Relaxed surfaces of ZrCu2P2 (P-3m1)

Miller indices refer to the conventional cell with roughly a = 3.8 Å, c = 6.2 Å. A slab's termination, or an adsorbate's site, needn't be the most stable one. Unless it was free, the lattice is the bulk crystal's, which may come from another functional.

A (01-11) slab with OH added as an adsorbate (12 Cu, 1 H, 1 O, 12 P and 6 Zr atoms), relaxed in RPBE with the first 18 atoms held:
32
Lattice="1.9243 7.0626 0 -7.6971 0 0 0 0 22.683" pbc="T T F"
Cu -5.773 4.129 6.811
Cu -1.925 4.129 6.811
P -3.849 5.298 6.795
P 0 5.298 6.795
P -5.774 1.839 7.288
P -1.925 1.839 7.288
Zr -5.772 7.035 7.372
Zr -1.923 7.035 7.372
Cu -3.85 2.931 8.016
Cu -0.001 2.931 8.016
Cu -3.847 5.583 9.158
Cu 0.001 5.583 9.158
P -5.772 6.733 9.907
P -1.923 6.733 9.907
Zr -5.773 1.573 10.091
Zr -1.924 1.573 10.091
P -3.849 3.476 10.276
P -0.001 3.476 10.276
Cu -5.798 4.589 11.041
Cu -1.899 4.579 11.049
Cu -3.852 0.159 12.149
Cu -0.004 0.235 12.177
P -5.736 1.296 12.842
Zr -3.854 3.186 12.826
P -1.966 1.285 12.852
Zr 0 3.113 13.252
P -5.756 4.952 13.379
P -1.952 4.951 13.383
Cu -3.856 6.117 13.426
Cu -0.002 6.076 13.381
O -0.029 2.725 15.164
H -0.473 2.187 15.831

A (01-11) slab (12 Cu, 12 P and 6 Zr atoms), relaxed in RPBE with the first 18 atoms held:
30
Lattice="1.9243 7.0626 0 -7.6971 0 0 0 0 22.683" pbc="T T F"
Cu -5.773 4.129 6.811
Cu -1.925 4.129 6.811
P -3.849 5.298 6.795
P 0 5.298 6.795
P -5.774 1.839 7.288
P -1.925 1.839 7.288
Zr -5.772 7.035 7.372
Zr -1.923 7.035 7.372
Cu -3.85 2.931 8.016
Cu -0.001 2.931 8.016
Cu -3.847 5.583 9.158
Cu 0.001 5.583 9.158
P -5.772 6.733 9.907
P -1.923 6.733 9.907
Zr -5.773 1.573 10.091
Zr -1.924 1.573 10.091
P -3.849 3.476 10.276
P -0.001 3.476 10.276
Cu -5.772 4.622 11.02
Cu -1.925 4.621 11.021
Cu -3.849 0.221 12.169
Cu -0.002 0.221 12.169
Zr -3.849 3.176 12.81
Zr 0 3.177 12.81
P -5.773 1.311 12.897
P -1.925 1.312 12.898
P -5.771 4.91 13.385
P -1.923 4.911 13.385
Cu -3.848 6.079 13.354
Cu 0.003 6.081 13.359
